Relaxed structures: amorphous Zn76Hf24 oxide

A learned potential made each cell by melting and quenching, and DFT then relaxed it at 0 K.

A cell of the glass, with its volume free (Hf11O56Zn34), relaxed in r2SCAN+rVV10:
101
Lattice="10.814 0 0 0 10.814 0 0 0 10.814" pbc="T T T"
Zn 6.675 0.897 0.01
Zn 3.598 0.558 0.194
O 2.737 6.769 0.259
O 5.725 7.403 0.397
O 10.518 0.01 0.509
O 10.693 5.561 0.486
O 2.183 9.688 0.491
Zn 8.774 9.946 0.623
Zn 10.334 7.458 0.812
O 8.486 8.023 0.752
O 5.292 10.595 0.871
O 5.411 4.794 0.997
O 10.623 2.92 1.384
Zn 4.309 6.333 1.36
O 8.024 0.752 1.492
O 2.426 1.278 1.573
Zn 2.064 7.758 1.756
Zn 7.031 7.396 1.893
Hf 1.077 10.664 2.118
O 0.345 8.519 2.236
O 5.498 2.07 2.303
Zn 9.205 2.038 2.446
Hf 0.139 4.574 2.446
Hf 6.488 0.249 2.736
O 8.087 3.638 2.714
Hf 6.083 3.97 2.671
O 1.725 5.73 2.657
O 6.757 9.071 2.868
Zn 3.705 1.533 2.955
O 3.701 7.489 2.972
O 6.777 5.996 3.248
O 10.54 0.792 3.316
Zn 3.972 9.229 3.535
O 2.185 10.015 3.611
O 4.236 4.756 3.71
O 9.957 5.775 3.724
Zn 10.592 7.631 3.924
O 4.857 10.809 3.879
O 0.671 3.471 4.069
Zn 8.275 5.013 4.341
Hf 2.812 6.102 4.336
O 7.757 0.608 4.399
O 6.123 3.239 4.732
Zn 7.313 8.888 4.65
Zn 9.622 10.543 4.693
Zn 1.145 1.646 4.796
O 3.094 1.813 4.774
Zn 5.804 6.243 4.873
O 9.217 8.625 4.889
Zn 4.136 3.408 5.111
O 1.425 7.658 5.097
O 9.044 3.403 5.466
Zn 1.772 9.584 5.513
Zn 4.421 0.57 5.668
Hf 7.466 2.203 5.742
O 4.221 6.583 5.828
O 0.368 0.077 5.861
Hf 0.07 4.229 5.858
O 7.411 6.054 5.941
O 2.008 5.126 5.964
O 6.319 9.156 6.183
O 3.529 9.796 6.297
Zn 8.843 7.337 6.448
O 10.163 5.934 6.707
O 5.855 1.152 6.897
O 0.732 2.692 6.898
Zn 0.978 6.955 6.856
Zn 4.728 8.286 6.935
O 3.893 3.433 6.987
O 8.511 0.911 7.313
Zn 10.485 1.077 7.379
O 7.091 3.345 7.398
Zn 7.111 5.265 7.66
Hf 3.473 5.357 7.739
O 8.377 8.576 7.82
Hf 7.136 10.145 7.787
Zn 3.612 10.531 8.147
Hf 5.245 2.665 8.305
O 1.841 6.466 8.422
O 4.483 7.052 8.41
Zn 1.995 2.484 8.453
O 2.231 9.277 8.558
Zn 8.225 2.413 8.722
O 5.304 4.706 8.653
O 5.325 9.736 8.651
O 0.737 0.944 9.038
O 3.718 1.398 9.147
O 2.553 4.142 9.203
O 9.773 3.167 9.398
O 7.893 5.886 9.389
Zn 3.036 7.773 9.447
Zn 8.572 7.775 9.543
O 6.587 2.374 9.778
O 10.52 8.248 9.807
Hf 0.838 9.837 9.818
O 7.589 10.195 9.839
Zn 9.34 4.849 10.078
Zn 1.536 5.443 10.178
Zn 5.991 5.733 10.163
Zn 5.751 9.1 10.42
Zn 10.668 1.938 10.587

A cell of the glass, with its volume free (Hf11O57Zn35), relaxed in r2SCAN+rVV10:
103
Lattice="10.8481 0 0 0 10.8481 0 0 0 10.8481" pbc="T T T"
Zn 6.199 4.539 0.068
O 2.629 5.308 0.122
O 4.814 3.159 0.243
O 1.031 10.402 0.318
O 4.238 10.759 0.34
Zn 5.677 1.394 0.432
O 10.656 7.597 0.37
O 7.308 8.48 0.687
Hf 0.504 5.789 1.034
Zn 3.996 9.071 1.323
O 7.302 1.066 1.376
Hf 3.025 3.081 1.463
O 1.12 3.784 1.557
Zn 3.528 6.186 1.649
O 6.756 5.182 1.745
Zn 7.216 10.05 1.736
Zn 6.613 7.122 1.803
O 9.776 5.383 2.173
Zn 1.108 10.766 2.202
O 4.736 7.503 2.271
O 1.727 6.535 2.445
O 2.334 1.529 2.67
O 4.773 2.1 2.783
Zn 10.6 3.598 2.803
O 3.6 4.555 2.754
O 2.716 9.656 2.838
Zn 6.79 2.144 2.894
O 8.885 2.894 3.049
Hf 8.069 4.903 3.222
O 5.602 10.048 3.162
Zn 9.037 0.897 3.435
O 8.385 9.789 3.355
Hf 3.997 0.343 3.452
Zn 1.67 8.119 3.505
O 7.565 6.938 3.602
O 0.04 0.48 3.724
Zn 9.15 8.003 3.8
Zn 4.806 3.751 4.064
Zn 4.481 7.748 4.123
O 6.681 3.741 4.247
Zn 2.297 5.256 4.155
Zn 1.16 2.025 4.258
O 0.021 8.375 4.316
O 7.307 1.042 4.49
O 0.827 3.976 4.509
Hf 6.941 9.896 4.849
O 2.82 7.069 4.887
O 8.85 5.284 5.116
Zn 10.814 9.987 5.309
O 4.068 0.299 5.375
O 5.632 8.367 5.426
O 3.68 4.317 5.538
Zn 7.743 2.582 5.578
Zn 7.477 6.731 5.676
O 8.279 8.534 5.882
O 1.529 1.449 6.036
O 9.67 2.572 6.005
Hf 10.378 4.534 6.152
O 1.714 9.441 6.298
O 0.53 6.239 6.538
Hf 1.972 7.543 6.733
Zn 2.671 3.249 6.785
O 6.894 10.585 6.79
Zn 4.62 5.344 6.87
O 9.848 10.627 6.879
Hf 2.826 0.151 7.035
O 6.448 5.928 7.129
Zn 5.092 8.615 7.224
O 6.981 2.642 7.324
Zn 5.712 1.168 7.385
Hf 10.746 1.555 7.36
O 3.815 7.079 7.515
O 0.877 3.464 7.577
O 3.888 1.879 7.668
O 9.31 4.839 7.845
Hf 8.317 9.424 7.764
Zn 7.398 4.421 7.866
O 3.969 9.894 8.213
O 1.364 0.495 8.543
O 3.412 4.573 8.453
Zn 10.451 6.45 8.556
O 6.464 8.769 8.625
O 8.794 7.518 8.701
O 1.484 7.366 8.768
Zn 6.897 6.906 8.961
Zn 7.756 1.865 9.166
O 9.746 1.946 9.16
Zn 4.142 2.891 9.296
O 6.112 0.959 9.392
Zn 1.581 3.892 9.403
Hf 3.498 6.449 9.518
Zn 9.486 3.909 9.633
O 9.042 10.082 9.556
Zn 5.359 10.005 9.651
O 7.583 3.791 9.807
Zn 10.554 0.28 9.961
O 0.105 5.03 9.998
O 5.435 6.144 9.959
Zn 2.56 0.472 10.212
O 2.421 2.417 10.411
Zn 1.328 8.528 10.444
Zn 8.99 8.38 10.61
O 3.204 8.039 10.749

A cell of the glass, with its volume free (Hf11O57Zn35), relaxed in r2SCAN+rVV10:
103
Lattice="10.9119 0 0 0 10.9119 0 0 0 10.9119" pbc="T T T"
O 6.023 0.089 0.051
O 7.87 8.309 0.158
O 2.05 4.739 0.25
Zn 5.815 3.886 0.396
Zn 9.111 5.187 0.602
Hf 6.552 6.981 0.867
Zn 9.145 9.392 1.047
O 4.375 2.577 1.167
O 9.739 3.332 1.194
Zn 3.352 5.771 1.294
Zn 4.277 9.116 1.332
O 1.682 2.142 1.511
O 7.103 2.796 1.518
O 10.836 5.766 1.532
Hf 5.794 1.214 1.578
O 5.299 5.394 1.557
Zn 0.166 0.784 1.797
O 9.186 0.225 1.901
O 1.505 10.105 1.883
O 7.936 5.999 2.115
Hf 0.666 3.885 2.226
O 3.343 7.59 2.179
O 6.056 8.389 2.417
Zn 2.77 0.772 2.5
O 4.517 10.685 2.487
O 2.53 4.642 2.797
O 9.316 8.392 2.798
Hf 8.629 2.142 2.86
Zn 3.93 3.406 2.939
Zn 1.751 8.49 2.891
Zn 6.832 4.675 3.084
O 6.857 0.773 3.22
Zn 10.183 6.602 3.165
O 10.731 2.211 3.289
Zn 4.668 7.213 3.674
Zn 7.776 7.35 3.73
Zn 9.081 10.037 3.652
O 3.539 1.75 3.98
O 0.217 4.788 4.031
Hf 5.848 9.927 3.993
O 8.25 3.633 4.099
O 5.448 3.723 4.098
O 0.805 7.47 4.139
Zn 1.931 5.792 4.255
O 9.022 0.791 4.549
O 6.284 6.267 4.48
O 4.514 8.868 4.903
Zn 5.384 2.027 5.003
O 3.583 6.174 5.015
O 7.593 9.196 4.952
O 9.166 6.668 5.228
Zn 10.609 1.469 5.265
O 6.021 0.349 5.674
Zn 2.796 2.104 5.685
Zn 8.291 4.845 5.688
Zn 0.181 4.085 5.79
Hf 5.117 5.023 5.775
Zn 7.94 0.203 6.082
O 0.994 2.382 6.242
Hf 0.163 7.313 6.193
O 4.327 3.211 6.433
Zn 3.75 7.72 6.428
Zn 8.154 8.015 6.426
O 1.83 8.275 6.436
O 3 0.637 6.907
O 9.49 3.972 6.94
O 6.742 4.757 6.923
O 0.78 5.618 6.906
O 9.605 0.547 7.052
Zn 4.801 10.698 7.111
Zn 2.237 9.861 7.268
O 4.605 6.2 7.443
O 9.95 8.28 7.545
Zn 9.342 2.383 7.875
O 4.065 9.083 7.89
O 7.482 7.171 7.972
Zn 1.644 1.674 8.201
Zn 4.747 2.739 8.281
O 5.651 0.97 8.403
Zn 10.758 4.732 8.413
Hf 6.142 5.785 8.662
O 1.112 10.468 8.703
O 8.188 9.661 8.815
Hf 9.931 10.613 8.926
O 0.219 2.886 8.965
Zn 7.134 0.263 9.411
O 3.194 1.991 9.369
Hf 8.833 7.637 9.393
O 8.767 1.395 9.453
O 5.587 4.011 9.454
Zn 3.762 8.086 9.493
O 10.164 6.043 9.693
Zn 4.335 0.433 9.788
O 5.23 7.074 10.202
O 7.601 5.865 10.299
O 1.957 7.806 10.302
O 10.333 8.946 10.321
Zn 10.18 2.295 10.563
Hf 1.381 9.72 10.632
O 0.056 0.473 10.711
Zn 0.908 6.268 10.724
O 3.434 9.924 10.684
Zn 2.695 2.962 10.896

A cell of the glass, with its volume free (Hf11O56Zn34), relaxed in r2SCAN+rVV10:
101
Lattice="10.865 0 0 0 10.865 0 0 0 10.865" pbc="T T T"
O 4.49 5.579 0.392
O 7.698 5.851 0.676
Hf 4.679 7.64 0.67
Zn 9.867 5.583 0.897
O 8.229 8.746 0.864
Zn 6.09 1.811 0.989
Zn 2.012 9.364 1.045
Zn 10.164 8.516 1.129
O 2.735 0.394 1.322
O 7.396 0.525 1.377
O 0.598 2.895 1.381
Zn 1.879 6.074 1.493
O 5.017 9.438 1.659
O 0.112 6.814 1.892
Hf 2.474 2.461 2.017
O 4.611 2.516 2.02
Zn 4.562 4.58 2.035
O 2.954 7.701 2.039
Zn 6.876 9.239 2.176
O 5.932 7.157 2.375
O 0.482 9.577 2.494
O 2.646 4.534 2.612
Zn 4.12 10.803 2.596
Zn 10.108 2.943 2.695
O 9.197 4.597 2.727
Hf 7.426 5.738 2.654
Zn 8.253 0.652 3.08
O 6.006 4.55 3.358
Zn 0.783 7.972 3.399
Zn 4.37 7.917 3.47
O 1.746 1.618 3.615
O 9.865 1.397 3.75
Zn 0.59 0.085 3.872
Zn 5.386 2.59 3.895
O 7.544 9.849 3.921
O 8.274 6.823 4.079
O 4.52 0.724 4.203
O 7.125 1.721 4.431
Zn 2.253 5.424 4.432
Zn 9.909 5.46 4.513
O 0.572 6.653 4.708
O 3.763 6.609 4.85
O 5.317 9.048 4.785
O 3.999 3.497 4.983
Zn 5.144 5.255 5.1
Zn 2.201 2.644 5.168
Hf 6.089 0.139 5.257
Zn 8.916 2.326 5.332
Hf 7.454 8.238 5.283
O 1.284 9.566 5.297
O 1.261 4.255 5.585
O 9.128 4.196 5.708
Zn 0.266 7.99 6.11
Zn 4.426 7.962 6.179
O 9.259 8.49 6.188
O 6.206 7.113 6.358
O 2.268 1.25 6.469
Zn 4.749 2.985 6.65
O 5.993 4.476 6.628
O 7.114 9.833 6.622
O 9.38 1.025 6.675
O 5.675 1.252 6.916
Hf 2.003 10.279 7.03
Zn 7.889 4.587 7.052
Zn 1.255 5.206 7.194
O 3.582 9.008 7.538
Hf 8.924 10.101 7.457
O 1.06 7.07 7.738
Zn 5.739 6.004 7.896
O 0.202 9.857 7.893
Zn 2.428 2.126 8.167
O 7.838 3.085 8.32
Zn 9.379 1.997 8.376
O 3.902 5.957 8.446
O 1.774 3.906 8.54
O 4.33 2.912 8.566
O 7.5 5.821 8.71
Zn 2.711 7.478 8.737
Hf 6.269 1.812 8.794
O 2.471 0.279 8.963
O 7.95 0.529 9.016
O 8.716 8.89 9.046
Zn 10.82 8.078 9.13
Zn 4.684 9.514 9.205
O 0.108 1.806 9.369
Zn 0.624 0.029 9.692
Hf 3.552 4.472 9.768
O 5.307 0.363 9.918
Hf 7.928 7.319 10.024
O 5.953 8.096 10.013
Zn 7.753 4.257 10.069
Hf 0.637 3.519 10.32
O 9.866 6.878 10.252
O 3.264 8.483 10.312
Zn 3.526 0.909 10.467
O 6.224 3.088 10.455
O 9.653 4.099 10.501
O 1.81 5.254 10.619
O 0.499 9.295 10.635
Zn 7.906 10.367 10.621
O 2.751 2.756 10.777

A cell of the glass, with its volume free (Hf11O57Zn35), relaxed in r2SCAN+rVV10:
103
Lattice="10.8206 0 0 0 10.8206 0 0 0 10.8206" pbc="T T T"
O 2.148 6.751 0.363
O 6.655 2.65 0.507
Zn 3.579 0.806 0.684
O 10.095 0.765 0.732
O 4.832 5.416 0.733
O 1.009 3.529 0.752
Zn 0.791 5.545 0.872
Hf 8.03 1.309 1.212
Zn 9.331 4.1 1.331
O 6.075 7.861 1.274
O 3.923 2.647 1.565
Hf 10.237 9.689 1.625
O 7.917 5.547 1.657
Zn 3.295 6.446 1.874
O 8.293 10.194 1.926
Zn 4.915 9.088 2.134
Zn 2.209 3.201 2.187
Zn 6.062 5.547 2.289
Zn 7.551 8.366 2.333
O 3.959 10.747 2.303
O 10.667 5.038 2.643
O 6.581 1.095 2.655
O 9.014 2.512 2.687
O 9.505 8.067 2.686
O 3.319 8.126 2.915
O 2.671 4.972 3.017
Zn 9.179 6.172 3.037
O 0.657 10.215 3.036
Zn 4.791 1.634 3.055
Zn 2.538 9.877 3.362
O 6.279 4.027 3.606
Zn 7.399 2.594 3.813
O 6.111 8.945 3.843
O 1.326 2.681 3.902
Zn 7.192 10.592 3.928
Zn 10.246 2.268 4.133
O 5.222 6.174 4.062
Hf 1.056 4.768 4.326
Zn 4.208 4.487 4.412
Zn 4.374 7.786 4.531
O 4.304 2.461 4.722
O 8.326 6.647 4.734
Zn 9.905 8.137 4.739
Zn 6.824 5.343 4.929
Zn 0.412 10.504 4.992
O 0.195 6.414 5.067
O 2.38 10.787 5.127
O 8.462 9.649 5.197
O 7.16 1.36 5.288
Zn 2.579 1.859 5.303
Zn 7.108 8.182 5.351
O 10.084 1.035 5.694
O 10.463 3.819 5.686
O 2.594 5.05 5.67
O 0.519 8.818 5.917
Zn 5.612 2.369 6.209
Zn 9.385 5.563 6.192
Zn 1.703 7.055 6.199
O 3.427 8.061 6.166
O 7.615 4.677 6.618
Hf 8.113 0.279 6.742
O 4.891 4.161 6.81
O 6.316 7.2 6.788
Zn 2.581 9.754 6.769
O 2.068 2.608 7.084
Hf 10.774 2.384 7.203
O 6.657 9.777 7.423
Hf 3.023 4.562 7.644
Zn 4.653 7.925 7.643
O 9.545 6.821 7.739
Zn 10.686 8.449 7.731
O 3.741 0.138 7.787
O 6.354 1.466 7.797
O 8.828 1.965 7.806
Hf 6.199 5.401 7.814
O 1.563 5.988 8.004
O 9.139 9.629 7.957
Zn 7.842 8.067 8.05
O 1.728 8.801 8.409
O 4.245 6.109 8.484
O 0.204 0.878 8.676
Zn 2.993 1.663 8.745
O 0.113 3.585 8.794
Zn 10.601 5.539 8.827
Hf 5.409 10.637 8.802
Hf 7.472 2.393 9.28
O 6.316 4.036 9.289
O 7.034 6.751 9.34
O 3.408 3.512 9.362
Zn 2.362 7.211 9.384
O 4.815 8.777 9.414
Zn 1.302 10.177 9.634
Zn 9.402 10.496 9.643
O 7.596 0.462 10.075
O 4.812 1.3 10.069
O 2.002 0.964 10.45
Hf 0.231 2.207 10.362
Zn 5.359 7.139 10.428
O 9.048 2.812 10.612
O 9.981 5.651 10.645
O 10.643 9.188 10.57
Zn 8.195 6.215 10.691
Hf 4.881 3.501 10.8

A cell of the glass, with its volume free (Hf11O57Zn35), relaxed in r2SCAN+rVV10:
103
Lattice="10.8515 0 0 0 10.8515 0 0 0 10.8515" pbc="T T T"
Zn 3.54 5.256 0.237
Zn 6.344 9.642 0.247
Zn 3.078 8.678 0.407
Zn 9.066 3.738 0.486
O 2.457 10.515 0.494
O 7.577 2.561 0.583
O 10.618 0.267 0.772
O 9.463 8.113 0.785
Hf 10.407 6.279 0.902
O 4.967 1.324 1.053
O 7.737 10.727 1.052
Zn 1.121 3.399 1.213
O 3.356 6.936 1.323
Zn 7.674 7.486 1.284
O 4.803 9.116 1.415
Zn 9.456 9.812 1.619
O 2.947 4.083 1.701
Zn 1.353 0.367 2.037
O 10.207 4.236 1.966
Hf 6.916 1.502 2.214
Zn 4.362 10.715 2.296
Zn 3.825 2.575 2.483
O 8.903 6.281 2.515
O 0.812 6.54 2.635
O 0.855 2.1 2.671
Zn 2.577 5.644 2.803
O 6.42 7.278 2.782
O 5.662 2.895 3.004
Hf 4.461 7.82 3.008
O 3.056 0.854 3.218
Zn 9.998 2.743 3.241
Zn 0.847 8.352 3.242
O 6.085 0.012 3.343
O 10.403 9.709 3.368
O 8.433 1.756 3.546
O 2.624 8.912 3.471
Zn 10.411 5.435 3.732
O 4.013 6.102 3.998
Hf 7.644 6.343 4.094
Zn 1.7 2.344 4.417
O 7.162 4.483 4.545
O 0.22 3.862 4.68
Zn 9.189 10.141 4.711
O 3.431 3.247 4.799
O 4.886 8.718 4.823
Zn 2.751 10.363 4.758
Hf 5.482 3.355 4.947
O 9.425 6.541 5.186
O 7.625 9.09 5.234
Hf 5.959 10.398 5.264
Zn 8.201 2.13 5.507
O 6.258 1.652 5.601
O 1.58 0.806 5.668
O 6.514 6.683 5.767
Zn 4.49 6.926 5.844
O 9.207 0.545 6.158
Zn 2.959 4.502 6.178
Zn 10.28 7.694 6.333
O 4.111 10.734 6.27
Zn 10.466 4.126 6.445
O 5.26 4.379 6.741
O 2.842 6.312 6.668
O 8.547 3.567 6.807
Zn 7.148 4.929 6.803
Zn 0.189 0.706 6.975
Zn 2.914 1.431 7.029
Hf 7.166 8.041 7.078
O 0.897 8.279 7.264
O 6.422 9.999 7.339
O 0.179 2.584 7.594
O 2.697 3.229 7.653
O 9.001 8.671 7.705
O 5.217 7.824 7.763
Zn 8.399 10.606 7.795
O 0.302 5.324 7.898
O 7.832 6.263 8.102
Hf 4.409 9.729 8.092
Zn 9.18 2.563 8.338
Hf 1.867 6.847 8.351
Zn 4.398 4.164 8.511
O 2.876 0.199 8.613
O 10.593 10.771 8.718
Zn 9.645 6.13 8.85
O 8.018 1.149 9.041
Zn 10.601 8.905 8.954
Hf 1.147 3.661 9.115
O 4.852 2.445 9.298
O 2.73 5.194 9.278
O 3.198 8.213 9.279
Zn 4.907 7.203 9.629
O 5.165 10.466 9.75
O 0.274 7.265 9.802
Zn 6.547 2.019 9.872
Zn 7.066 5.867 9.93
O 10.148 2.824 10.008
O 5.256 5.315 9.981
Zn 1.006 0.405 10.069
Hf 3.751 1.106 10.288
O 2.009 2.247 10.383
O 6.623 7.792 10.475
O 8.821 5.538 10.591
Zn 9.141 1.024 10.663
O 0.742 4.899 10.782
